Relaxed crystal structures

Pb3HfO8 (P2), relaxed in r2SCAN+rVV10:
{"group": "P2", "cell": {"a": 5.021, "b": 5.854, "c": 5.365, "beta": 90.3}, "sites": [["Hf", "1a", 0, 0.183, 0], ["Pb", "1b", 0, 0.8121, 0.5], ["Pb", "1c", 0.5, 0.6783, 0], ["Pb", "1d", 0.5, 0.3075, 0.5], ["O", "2e", 0.2252, 0.0916, 0.3106], ["O", "2e", 0.2657, 0.3899, 0.8283], ["O", "2e", 0.2252, 0.9044, 0.827], ["O", "2e", 0.2652, 0.5844, 0.3203]]}

CsPb5ScO12 (C2/m), relaxed in r2SCAN+rVV10:
{"group": "I2/m", "cell": {"a": 11.247, "b": 10.005, "c": 10.849, "beta": 89.56}, "sites": [["Cs", "4g", 0, 0.2053, 0], ["Sc", "4i", 0.355, 0, 0.1707], ["Pb", "8j", 0.3481, 0.3326, 0.1678], ["Pb", "4i", 0.8394, 0, 0.3443], ["Pb", "8j", 0.8403, 0.3349, 0.3493], ["O", "4i", 0.162, 0, 0.2038], ["O", "8j", 0.1571, 0.3357, 0.2035], ["O", "4i", 0.7926, 0, 0.1478], ["O", "8j", 0.7883, 0.3332, 0.151], ["O", "4i", 0.539, 0, 0.1753], ["O", "8j", 0.54, 0.3323, 0.1815], ["O", "4i", 0.8557, 0, 0.5389], ["O", "8j", 0.8468, 0.3377, 0.5443]]}

KPb5ScO12 (C2/m), relaxed in r2SCAN+rVV10:
{"group": "I2/m", "cell": {"a": 11.361, "b": 10.004, "c": 10.496, "beta": 88.79}, "sites": [["K", "4g", 0, 0.25, 0], ["Sc", "4i", 0.3593, 0, 0.1768], ["Pb", "8j", 0.3517, 0.3326, 0.172], ["Pb", "4i", 0.842, 0, 0.3403], ["Pb", "8j", 0.8427, 0.3347, 0.3467], ["O", "4i", 0.1686, 0, 0.1983], ["O", "8j", 0.1597, 0.3341, 0.193], ["O", "4i", 0.787, 0, 0.1425], ["O", "8j", 0.7852, 0.3323, 0.144], ["O", "4i", 0.54, 0, 0.1927], ["O", "8j", 0.5404, 0.332, 0.198], ["O", "4i", 0.8685, 0, 0.539], ["O", "8j", 0.8619, 0.3384, 0.5463]]}

KPb5ScO12 (C2/m), relaxed in r2SCAN:
{"group": "I2/m", "cell": {"a": 11.311, "b": 10.032, "c": 10.738, "beta": 89.24}, "sites": [["K", "4g", 0, 0.2545, 0], ["Sc", "4i", 0.3571, 0, 0.1735], ["Pb", "8j", 0.3499, 0.3325, 0.1698], ["Pb", "4i", 0.8393, 0, 0.3432], ["Pb", "8j", 0.8408, 0.3347, 0.3491], ["O", "4i", 0.1663, 0, 0.2034], ["O", "8j", 0.1572, 0.3341, 0.1983], ["O", "4i", 0.7895, 0, 0.1472], ["O", "8j", 0.7885, 0.332, 0.148], ["O", "4i", 0.5397, 0, 0.1823], ["O", "8j", 0.5409, 0.3324, 0.1861], ["O", "4i", 0.8588, 0, 0.5391], ["O", "8j", 0.8532, 0.3383, 0.5459]]}

CsPb10ScHfO24 (Cm), relaxed in r2SCAN+rVV10:
{"group": "Im", "cell": {"a": 10.938, "b": 10.036, "c": 11.19, "beta": 90.08}, "sites": [["Cs", "2a", -0.0014, 0.5, -0.0039], ["Sc", "2a", 0.348, 0, 0.1612], ["Hf", "2a", 0.6501, 0, 0.8374], ["Pb", "4b", 0.3463, 0.3316, 0.1623], ["Pb", "4b", 0.6549, 0.3336, 0.8343], ["Pb", "2a", 0.838, 0, 0.3476], ["Pb", "2a", 0.1653, 0, 0.6512], ["Pb", "4b", 0.8311, 0.3338, 0.3546], ["Pb", "4b", 0.1665, 0.3355, 0.6474], ["O", "2a", 0.1567, 0, 0.2133], ["O", "2a", 0.8388, 0, 0.7852], ["O", "4b", 0.1507, 0.3403, 0.2137], ["O", "4b", 0.8468, 0.3351, 0.7859], ["O", "2a", 0.7988, 0, 0.1557], ["O", "2a", 0.2021, 0, 0.8439], ["O", "4b", 0.7967, 0.3327, 0.1589], ["O", "4b", 0.2038, 0.3358, 0.8432], ["O", "2a", 0.5387, 0, 0.1623], ["O", "2a", 0.4622, 0, 0.8359], ["O", "4b", 0.5418, 0.3328, 0.1508], ["O", "4b", 0.4603, 0.3317, 0.8504], ["O", "2a", 0.826, 0, 0.5392], ["O", "2a", 0.1778, 0, 0.4608], ["O", "4b", 0.8345, 0.3385, 0.5428], ["O", "4b", 0.1662, 0.3412, 0.4562]]}

NaPb5ScO12 (P21/m), relaxed in r2SCAN+rVV10:
{"group": "P2_1/m", "cell": {"a": 10.019, "b": 9.97, "c": 5.505, "beta": 93.71}, "sites": [["Na", "2e", 0.9487, 0.25, 0.4357], ["Sc", "2e", 0.1513, 0.25, 1.0556], ["Pb", "4f", 0.1423, 0.5797, 1.0628], ["Pb", "2e", 0.623, 0.25, 0.4066], ["Pb", "4f", 0.6423, 0.5829, 0.4181], ["O", "2e", 0.9731, 0.25, 0.82], ["O", "4f", 0.9674, 0.5889, 0.8013], ["O", "2e", 0.4857, 0.25, 0.7077], ["O", "4f", 0.4927, 0.5787, 0.713], ["O", "2e", 0.7631, 0.25, 0.1215], ["O", "4f", 0.7583, 0.5859, 0.1055], ["O", "2e", 0.2504, 0.25, 0.4011], ["O", "4f", 0.2505, 0.5903, 0.4171]]}

KPb5GaO12 (C2/m), relaxed in r2SCAN+rVV10:
{"group": "I2/m", "cell": {"a": 11.248, "b": 9.866, "c": 10.376, "beta": 88.37}, "sites": [["K", "4g", 0, 0.254, 0], ["Ga", "4i", 0.3568, 0, 0.1796], ["Pb", "8j", 0.3514, 0.3315, 0.1747], ["Pb", "4i", 0.8373, 0, 0.342], ["Pb", "8j", 0.848, 0.3355, 0.3485], ["O", "4i", 0.1768, 0, 0.1907], ["O", "8j", 0.158, 0.3418, 0.1928], ["O", "4i", 0.7827, 0, 0.1419], ["O", "8j", 0.786, 0.3295, 0.1409], ["O", "4i", 0.5307, 0, 0.1977], ["O", "8j", 0.5402, 0.3349, 0.2033], ["O", "4i", 0.8724, 0, 0.5409], ["O", "8j", 0.8658, 0.3449, 0.5517]]}

KPb5AlO12 (C2/m), relaxed in r2SCAN:
{"group": "I2/m", "cell": {"a": 11.179, "b": 9.825, "c": 10.533, "beta": 88.38}, "sites": [["K", "4g", 0, 0.2567, 0], ["Al", "4i", 0.3553, 0, 0.1767], ["Pb", "8j", 0.3497, 0.331, 0.1737], ["Pb", "4i", 0.8335, 0, 0.3447], ["Pb", "8j", 0.8477, 0.3361, 0.3517], ["O", "4i", 0.1788, 0, 0.1932], ["O", "8j", 0.1556, 0.3466, 0.1999], ["O", "4i", 0.7841, 0, 0.1453], ["O", "8j", 0.7893, 0.3284, 0.143], ["O", "4i", 0.5265, 0, 0.1881], ["O", "8j", 0.5406, 0.3355, 0.1945], ["O", "4i", 0.8666, 0, 0.5413], ["O", "8j", 0.8583, 0.3494, 0.5537]]}

KPb5LuO12 (C2/m), relaxed in r2SCAN+rVV10:
{"group": "I2/m", "cell": {"a": 11.454, "b": 10.105, "c": 10.571, "beta": 89.17}, "sites": [["K", "4g", 0, 0.2447, 0], ["Lu", "4i", 0.3602, 0, 0.1757], ["Pb", "8j", 0.3522, 0.3333, 0.1706], ["Pb", "4i", 0.845, 0, 0.3393], ["Pb", "8j", 0.8398, 0.3339, 0.3454], ["O", "4i", 0.1633, 0, 0.2016], ["O", "8j", 0.1609, 0.3283, 0.1908], ["O", "4i", 0.7891, 0, 0.1429], ["O", "8j", 0.7839, 0.3338, 0.1456], ["O", "4i", 0.5466, 0, 0.1903], ["O", "8j", 0.5405, 0.3307, 0.1963], ["O", "4i", 0.8665, 0, 0.5381], ["O", "8j", 0.8614, 0.333, 0.5428]]}

KPb5ScO12 (Cm), relaxed in r2SCAN+rVV10:
{"group": "Im", "cell": {"a": 11.3, "b": 10.008, "c": 10.582, "beta": 88.44}, "sites": [["K", "4b", 0.0002, 0.2484, -0.006], ["Sc", "2a", 0.3589, 0, 0.1749], ["Pb", "2a", 0.6451, 0, 0.8278], ["Pb", "4b", 0.3553, 0.3327, 0.1661], ["Pb", "4b", 0.6458, 0.3346, 0.8266], ["Sc", "2a", 0.842, 0, 0.3447], ["Pb", "2a", 0.1649, 0, 0.6576], ["Pb", "4b", 0.8417, 0.3299, 0.3481], ["Pb", "4b", 0.162, 0.3369, 0.6597], ["O", "2a", 0.168, 0, 0.1969], ["O", "2a", 0.8379, 0, 0.8041], ["O", "4b", 0.1595, 0.3337, 0.1905], ["O", "4b", 0.8392, 0.331, 0.8028], ["O", "2a", 0.7878, 0, 0.1496], ["O", "2a", 0.2144, 0, 0.8548], ["O", "4b", 0.7906, 0.3305, 0.1455], ["O", "4b", 0.2167, 0.3355, 0.8572], ["O", "2a", 0.539, 0, 0.1902], ["O", "2a", 0.4582, 0, 0.8089], ["O", "4b", 0.5437, 0.3328, 0.1942], ["O", "4b", 0.4585, 0.338, 0.8118], ["O", "2a", 0.8624, 0, 0.5378], ["O", "2a", 0.1414, 0, 0.4609], ["O", "4b", 0.8604, 0.34, 0.5454], ["O", "4b", 0.1386, 0.3328, 0.4582]]}

KPb5ScO12 (Pnma), relaxed in r2SCAN+rVV10:
{"group": "Pnma", "cell": {"a": 9.793, "b": 9.962, "c": 11.708}, "sites": [["K", "4c", 0.7544, 0.25, 0.6474], ["Sc", "4c", 0.4233, 0.25, 0.1109], ["Pb", "8d", 0.425, 0.5819, 0.1051], ["Pb", "4c", 0.4204, 0.25, 0.6015], ["Pb", "8d", 0.4353, 0.5838, 0.62], ["O", "4c", 0.2078, 0.25, 0.1363], ["O", "8d", 0.2076, 0.5842, 0.1561], ["O", "4c", 0.1143, 0.25, 0.4944], ["O", "8d", 0.1145, 0.5892, 0.4949], ["O", "4c", 0.5177, 0.25, 0.7781], ["O", "8d", 0.5167, 0.5856, 0.7882], ["O", "4c", 0.4219, 0.25, 0.4164], ["O", "8d", 0.434, 0.5865, 0.4283]]}
